Relaxed structures from a DFT study of the etch step (*O)2Si(OH)2 + HBr(g) → (*O)2SiBr(OH) + H2O(g) (HBr replacing OH) on α-quartz SiO2(0001) with 9.7 geminal silanols per nm²

They can include metastable forms and reference structures, such as a clean host or a free molecule. Learned potentials proposed many of the starting structures, and made any amorphous part.

A slab (BrH27O83Si35), relaxed in r2SCAN+rVV10 with the first 56 atoms held:
146
Lattice="12.8783 0 0 -6.4392 11.153 0 0 0 25" pbc="T T F"
O 4.898 0.035 6
H 0.004 0.703 6.009
O 0.299 1.628 6
H 8.283 2.296 6.009
O 8.578 3.221 6
H 3.683 3.89 6.009
O 3.978 4.815 6
H -0.916 5.483 6.009
O -0.621 6.408 6
H 7.363 7.076 6.009
O 7.658 8.001 6
H 2.764 8.669 6.009
O 3.058 9.595 6
H -1.836 10.263 6.009
H 6.634 0.006 6.192
H 2.035 1.599 6.192
H 10.314 3.192 6.192
H 5.714 4.786 6.192
H 1.115 6.379 6.192
H -3.484 7.972 6.192
H 4.794 9.565 6.192
O 7.541 0.274 6.441
O 2.942 1.867 6.441
O -1.658 3.46 6.441
O 6.621 5.053 6.441
O 2.022 6.647 6.441
O -2.578 8.24 6.441
O 5.701 9.833 6.441
Si 4.106 0.968 7.098
Si -0.493 2.562 7.098
Si 7.786 4.155 7.098
Si 3.187 5.748 7.098
Si -1.413 7.341 7.098
Si 6.866 8.935 7.098
Si 2.267 10.528 7.098
O 9.677 0.513 7.697
O 5.077 2.107 7.697
O 0.478 3.7 7.697
O 8.757 5.293 7.697
O 4.157 6.887 7.697
O -0.442 8.48 7.697
O -5.042 10.073 7.697
O -0.869 1.538 8.291
O 7.41 3.131 8.291
O 2.81 4.724 8.291
O -1.789 6.317 8.291
O 6.49 7.911 8.291
O 1.891 9.504 8.291
O -2.709 11.097 8.291
Si 10.744 0.739 8.89
Si 6.144 2.333 8.89
Si 1.545 3.926 8.89
Si -3.054 5.519 8.89
Si 5.225 7.113 8.89
Si 0.625 8.706 8.89
Si -3.974 10.299 8.89
O 6.61 0.907 9.479
O 2.017 2.507 9.491
O 10.297 4.105 9.5
O 5.696 5.692 9.483
O 1.107 7.284 9.467
O -3.503 8.882 9.49
O 4.792 10.477 9.483
O 10.06 1.574 10.089
O 5.467 3.164 10.096
O 0.872 4.76 10.096
O 9.136 6.363 10.091
O 4.559 7.954 10.1
O -0.068 9.531 10.091
O -4.653 11.133 10.098
Si 1.734 1.474 10.702
Si 10.019 3.063 10.705
Si 5.425 4.66 10.696
Si 0.835 6.259 10.684
Si -3.767 7.853 10.708
Si 4.521 9.451 10.702
Si -0.115 11.027 10.687
O 4.866 0.09 11.351
O 0.278 1.678 11.368
O 8.556 3.265 11.36
O 3.966 4.862 11.36
O -0.617 6.466 11.353
O 7.681 8.092 11.422
O 3.063 9.671 11.361
O 7.451 0.098 11.818
O 2.864 1.701 11.839
O -1.727 3.286 11.838
O 6.564 4.895 11.819
O 1.98 6.513 11.796
O -2.611 8.082 11.816
O 5.66 9.693 11.827
Si 4.174 1.022 12.477
Si -0.435 2.587 12.502
Si 7.857 4.199 12.48
Si 3.271 5.82 12.462
Si -1.317 7.391 12.479
Si 6.939 9.014 12.528
Si 2.336 10.605 12.465
O 9.788 0.602 12.949
O 5.238 2.115 12.99
O 0.633 3.686 13.013
O 8.941 5.28 12.984
O 4.358 6.891 12.969
O -0.246 8.479 12.993
O -4.884 10.116 13.087
O 3.757 0.167 13.793
O -0.877 1.726 13.794
O 7.405 3.368 13.789
O 2.794 4.999 13.77
O -1.752 6.518 13.766
O 6.479 8.167 13.82
O 1.923 9.751 13.777
Si 10.708 0.867 14.267
Si 6.156 2.467 14.282
Si 1.555 4.099 14.276
Si -2.999 5.616 14.262
Si 5.246 7.231 14.288
Si 0.684 8.841 14.271
Si -3.82 10.295 14.289
O -2.999 8.991 14.767
O 6.894 1.217 14.993
O 2.351 2.879 14.996
O -2.259 4.372 14.975
O 6.023 5.981 14.963
O 1.424 7.582 14.972
O 4.857 10.706 14.955
H -3.439 8.164 15.073
H 4.433 9.851 15.137
H 6.496 0.345 15.184
H 10.213 3.495 15.158
H 5.611 5.122 15.181
H 0.993 6.73 15.182
H 8.878 1.632 15.299
O 9.83 1.828 15.268
H 4.282 3.192 15.278
O 5.24 3.368 15.293
H -0.331 4.778 15.267
O 0.625 4.97 15.298
H 8.016 6.361 15.273
O 8.976 6.524 15.285
H 3.326 7.836 15.273
O 4.277 8.049 15.314
H -1.178 9.493 15.281
O -0.233 9.725 15.297
H 1.894 2.132 15.409
Br -4.868 11.08 16.077
